Relaxed structures: R-3 ZnPtF6(01-12) on P4/mmm Ca3BN3(110)

3 cells of ZnPtF6(01-12) on 2 of Ca3BN3(110), with [2-1-10] along [1-10]; the film is strained by +2.6% and +0.3% in the plane and −0.3% along its normal. The learned potential PET-MAD placed the film on the substrate, for up to three pairs of terminations. DFT then relaxed up to 6 Å on each side of the interface, with the rest of the substrate held and the rest of the film rigid, and the same atoms of each slab alone.

The strained slab of R-3 ZnPtF6(01-12) alone (90 F, 15 Pt and 15 Zn atoms), relaxed in r2SCAN+rVV10:
120
Lattice="5.0128 0 0 0 16.1975 0 0 0 32" pbc="T T F"
F 1.115 0.821 6.982
F 1.115 6.219 6.982
F 1.115 11.618 6.982
F 3.389 1.637 8.205
F 2.737 4.349 8.184
F 3.39 7.036 8.205
F 2.737 9.748 8.184
F 3.39 12.436 8.205
F 2.737 15.147 8.184
Pt 1.819 0.593 8.72
Pt 1.819 5.992 8.72
Pt 1.819 11.392 8.72
Zn 4.251 3.272 8.898
Zn 4.251 8.671 8.898
Zn 4.251 14.07 8.898
F 0.916 2.254 9.227
F 0.24 4.944 9.202
F 0.916 7.654 9.227
F 0.24 10.342 9.201
F 0.916 13.053 9.227
F 0.239 15.742 9.202
F 2.559 0.337 10.556
F 2.559 5.735 10.556
F 2.559 11.134 10.556
F 3.477 3.041 10.684
F 3.477 8.441 10.684
F 3.477 13.84 10.684
F 0.86 3.794 11.831
F 0.86 9.193 11.831
F 0.86 14.592 11.831
F 0.145 1.144 11.857
F 0.145 6.543 11.858
F 0.145 11.942 11.858
Zn 1.814 0.108 12.381
Pt 4.304 2.801 12.424
Zn 1.814 5.507 12.381
Pt 4.304 8.2 12.424
Zn 1.814 10.906 12.381
Pt 4.304 13.599 12.424
F 2.712 1.836 12.98
F 3.451 4.455 12.968
F 2.712 7.235 12.98
F 3.451 9.854 12.968
F 2.712 12.634 12.98
F 3.451 15.253 12.968
F 0.093 2.567 14.177
F 1.015 5.249 14.226
F 0.093 7.966 14.177
F 1.015 10.648 14.226
F 0.093 13.365 14.177
F 1.015 16.047 14.226
F 3.411 0.585 15.424
F 2.666 3.368 15.433
F 3.411 5.984 15.424
F 2.666 8.767 15.433
F 3.411 11.383 15.424
F 2.666 14.166 15.433
Zn 4.311 2.323 15.998
Pt 1.806 5.022 15.999
Zn 4.311 7.722 15.998
Pt 1.806 10.421 15.999
Zn 4.311 13.121 15.998
Pt 1.806 15.82 15.999
F 0.945 1.276 16.561
F 0.205 4.057 16.573
F 0.945 6.675 16.561
F 0.205 9.456 16.573
F 0.945 12.075 16.561
F 0.205 14.855 16.573
F 3.522 2.07 17.82
F 2.599 4.788 17.77
F 3.522 7.47 17.82
F 2.599 10.187 17.77
F 3.522 12.869 17.82
F 2.599 15.586 17.77
F 0.159 0.19 19.026
F 0.905 2.806 19.017
F 0.159 5.589 19.026
F 0.905 8.205 19.017
F 0.159 10.988 19.026
F 0.905 13.604 19.017
Pt 4.319 1.844 19.577
Zn 1.795 4.537 19.613
Pt 4.319 7.243 19.577
Zn 1.795 9.936 19.613
Pt 4.319 12.642 19.577
Zn 1.795 15.335 19.613
F 3.464 3.506 20.148
F 3.464 8.905 20.148
F 3.464 14.304 20.148
F 2.746 0.852 20.175
F 2.746 6.251 20.175
F 2.746 11.65 20.175
F 0.137 1.599 21.323
F 0.137 6.999 21.323
F 0.137 12.398 21.323
F 1.045 4.295 21.451
F 1.045 9.694 21.451
F 1.045 15.094 21.451
F 2.689 2.386 22.765
F 3.367 5.095 22.795
F 2.689 7.785 22.765
F 3.367 10.494 22.795
F 2.689 13.184 22.765
F 3.367 15.893 22.795
Zn 4.37 1.373 23.106
Zn 4.37 6.772 23.106
Zn 4.37 12.171 23.106
Pt 1.791 4.047 23.287
Pt 1.791 9.446 23.287
Pt 1.791 14.846 23.287
F 0.876 0.296 23.82
F 0.22 3.006 23.81
F 0.876 5.695 23.82
F 0.22 8.405 23.81
F 0.876 11.095 23.82
F 0.22 13.804 23.81
F 2.496 3.822 25.025
F 2.496 9.222 25.025
F 2.496 14.621 25.025
